Relaxed structures: P4/nmm PbBrF(001) on Fd-3m Ge(110)

4 cells of PbBrF(001) on 3 of Ge(110), with [110] along [001]; the film is strained by +1.7% and −4.2% in the plane and +2.6% along its normal. The learned potential PET-MAD placed the film on the substrate, for up to three pairs of terminations. DFT then relaxed up to 6 Å on each side of the interface, with the rest of the substrate held and the rest of the film rigid, and the same atoms of each slab alone.

The interface (24 Br, 24 F, 66 Ge, 6 H and 24 Pb atoms), relaxed in r2SCAN+rVV10:
144
Lattice="0 5.658 0 -12.0024 0 0 0 0 60.48" pbc="T T F"
H -11.991 1.942 7.385
H -7.991 1.942 7.385
H -3.99 1.942 7.385
H -10.001 5.136 7.381
H -6 5.136 7.381
H -1.999 5.136 7.381
Ge -11.999 2.852 8.627
Ge -7.998 2.852 8.627
Ge -3.997 2.852 8.627
Ge -9.998 4.229 8.627
Ge -5.997 4.229 8.627
Ge -1.997 4.229 8.627
Ge -9.998 0.001 10.598
Ge -5.998 0.001 10.598
Ge -1.997 0.001 10.598
Ge -11.998 1.418 10.598
Ge -7.998 1.418 10.598
Ge -3.997 1.418 10.598
Ge -12.001 2.829 12.601
Ge -8 2.829 12.601
Ge -3.999 2.829 12.601
Ge -9.999 4.246 12.6
Ge -5.999 4.246 12.6
Ge -1.998 4.246 12.6
Ge -10.002 0 14.601
Ge -6.001 0 14.601
Ge -2 0 14.601
Ge -8.002 1.415 14.601
Ge -4.001 1.415 14.601
Ge 0 1.415 14.601
Ge -8.002 2.829 16.602
Ge -4.001 2.829 16.602
Ge 0 2.829 16.602
Ge -10.002 4.244 16.602
Ge -6.001 4.244 16.602
Ge -2 4.244 16.602
Ge -10.002 0 18.602
Ge -6.001 0 18.602
Ge -2 0 18.602
Ge -8.002 1.415 18.602
Ge -4.001 1.415 18.602
Ge 0 1.415 18.602
Ge -8.002 2.829 20.602
Ge -4.001 2.829 20.602
Ge 0 2.829 20.602
Ge -10.002 4.244 20.602
Ge -6.001 4.244 20.602
Ge -2 4.244 20.602
Ge -10.002 0 22.603
Ge -6.001 0 22.603
Ge -2 0 22.603
Ge -8.002 1.415 22.603
Ge -4.001 1.415 22.603
Ge 0 1.415 22.603
Ge -7.997 2.814 24.613
Ge -0.01 2.802 24.632
Ge -3.991 2.858 24.605
Ge -10.01 4.215 24.603
Ge -6.001 4.257 24.61
Ge -1.989 4.276 24.634
Ge -5.954 0.051 26.615
Ge -8.039 1.345 26.61
Ge -2.033 0.053 26.668
Ge -11.965 1.384 26.673
Ge -4.003 1.559 26.675
Ge -10.011 5.521 26.667
Ge -8.108 3.15 28.224
Ge -5.858 3.919 28.253
Ge -2.103 3.95 28.346
Ge -11.865 3.148 28.354
Ge -4 2.498 29.019
Ge -9.946 4.583 29.004
Br -8.35 2.605 31.947
Br -5.384 5.446 31.916
Br -2.281 2.65 32.08
Br -11.464 5.508 32.054
Pb -11.371 2.649 33.324
Pb -5.356 2.64 33.254
Pb -8.349 5.471 33.268
Pb -2.345 5.477 33.33
F -6.864 1.214 34.718
F -6.852 4.047 34.719
F -9.84 1.224 34.753
F -3.886 1.233 34.763
F -0.854 1.241 34.791
F -3.89 4.05 34.757
F -9.839 4.066 34.761
F -0.861 4.069 34.792
Pb -8.353 2.642 36.211
Pb -2.376 2.646 36.24
Pb -11.344 5.475 36.242
Pb -5.364 5.469 36.214
Br -11.361 2.644 37.468
Br -5.36 2.644 37.468
Br -8.361 5.473 37.468
Br -2.36 5.473 37.468
Br -8.361 2.645 39.781
Br -2.36 2.645 39.781
Br -11.362 5.474 39.781
Br -5.361 5.474 39.781
Pb -11.363 2.645 41.022
Pb -5.361 2.645 41.022
Pb -8.362 5.474 41.022
Pb -2.361 5.474 41.022
F -9.863 1.23 42.499
F -6.858 1.23 42.495
F -3.861 1.23 42.499
F -0.857 1.23 42.495
F -9.859 4.059 42.495
F -6.862 4.059 42.499
F -3.857 4.059 42.495
F -0.861 4.059 42.499
Pb -8.359 2.648 43.972
Pb -2.357 2.648 43.972
Pb -11.359 5.477 43.972
Pb -5.358 5.477 43.972
Br -11.361 2.644 45.214
Br -5.36 2.644 45.214
Br -8.361 5.473 45.214
Br -2.36 5.473 45.214
Br -8.361 2.645 47.527
Br -2.36 2.645 47.527
Br -11.362 5.474 47.527
Br -5.361 5.474 47.527
Pb -11.363 2.646 48.779
Pb -5.361 2.646 48.779
Pb -8.362 5.475 48.779
Pb -2.361 5.475 48.779
F -9.86 1.232 50.256
F -6.859 1.232 50.264
F -3.858 1.232 50.256
F -0.858 1.232 50.264
F -9.86 4.061 50.264
F -6.859 4.061 50.256
F -3.859 4.061 50.264
F -0.858 4.061 50.256
Pb -8.368 2.651 51.746
Pb -2.367 2.651 51.746
Pb -11.369 5.48 51.746
Pb -5.368 5.48 51.746
Br -11.354 2.645 53.071
Br -5.353 2.645 53.071
Br -8.354 5.474 53.071
Br -2.353 5.474 53.071

The strained slab of P4/nmm PbBrF(001) alone (24 Br, 24 F and 24 Pb atoms), relaxed in r2SCAN+rVV10:
72
Lattice="0 5.658 0 -12.0024 0 0 0 0 34.56" pbc="T T F"
Br -2.35 2.649 6.747
Br -8.351 2.65 6.747
Br -11.351 5.479 6.747
Br -5.35 5.478 6.747
Pb -11.359 2.651 8.059
Pb -5.357 2.65 8.058
Pb -8.357 5.48 8.058
Pb -2.357 5.479 8.059
F -9.854 1.234 9.525
F -6.855 1.234 9.526
F -3.853 1.233 9.526
F -0.855 1.234 9.525
F -9.855 4.064 9.524
F -6.854 4.063 9.525
F -3.856 4.063 9.524
F -0.853 4.062 9.526
Pb -8.355 2.649 10.996
Pb -2.355 2.649 10.996
Pb -11.356 5.478 10.996
Pb -5.355 5.477 10.996
Br -11.357 2.65 12.249
Br -5.355 2.65 12.249
Br -8.356 5.479 12.249
Br -2.355 5.479 12.249
Br -8.357 2.651 14.562
Br -2.356 2.651 14.562
Br -11.357 5.48 14.562
Br -5.356 5.48 14.562
Pb -11.358 2.651 15.803
Pb -5.357 2.651 15.803
Pb -8.357 5.48 15.803
Pb -2.356 5.48 15.803
F -9.858 1.236 17.281
F -6.853 1.235 17.276
F -3.857 1.236 17.281
F -0.852 1.235 17.276
F -9.854 4.064 17.276
F -6.857 4.064 17.281
F -3.853 4.064 17.276
F -0.856 4.064 17.281
Pb -8.354 2.653 18.753
Pb -2.353 2.653 18.753
Pb -11.354 5.482 18.753
Pb -5.353 5.482 18.753
Br -11.357 2.65 19.995
Br -5.355 2.65 19.995
Br -8.356 5.479 19.995
Br -2.355 5.479 19.995
Br -8.357 2.651 22.308
Br -2.356 2.651 22.308
Br -11.357 5.48 22.308
Br -5.356 5.48 22.308
Pb -11.358 2.651 23.561
Pb -5.357 2.651 23.561
Pb -8.357 5.48 23.561
Pb -2.356 5.48 23.561
F -9.855 1.238 25.037
F -6.855 1.238 25.045
F -3.853 1.238 25.037
F -0.853 1.238 25.045
F -9.855 4.066 25.045
F -6.854 4.067 25.037
F -3.854 4.066 25.045
F -0.853 4.067 25.037
Pb -8.363 2.657 26.527
Pb -2.362 2.657 26.527
Pb -11.364 5.486 26.527
Pb -5.363 5.486 26.527
Br -11.35 2.651 27.852
Br -5.348 2.651 27.852
Br -8.349 5.479 27.852
Br -2.348 5.479 27.852
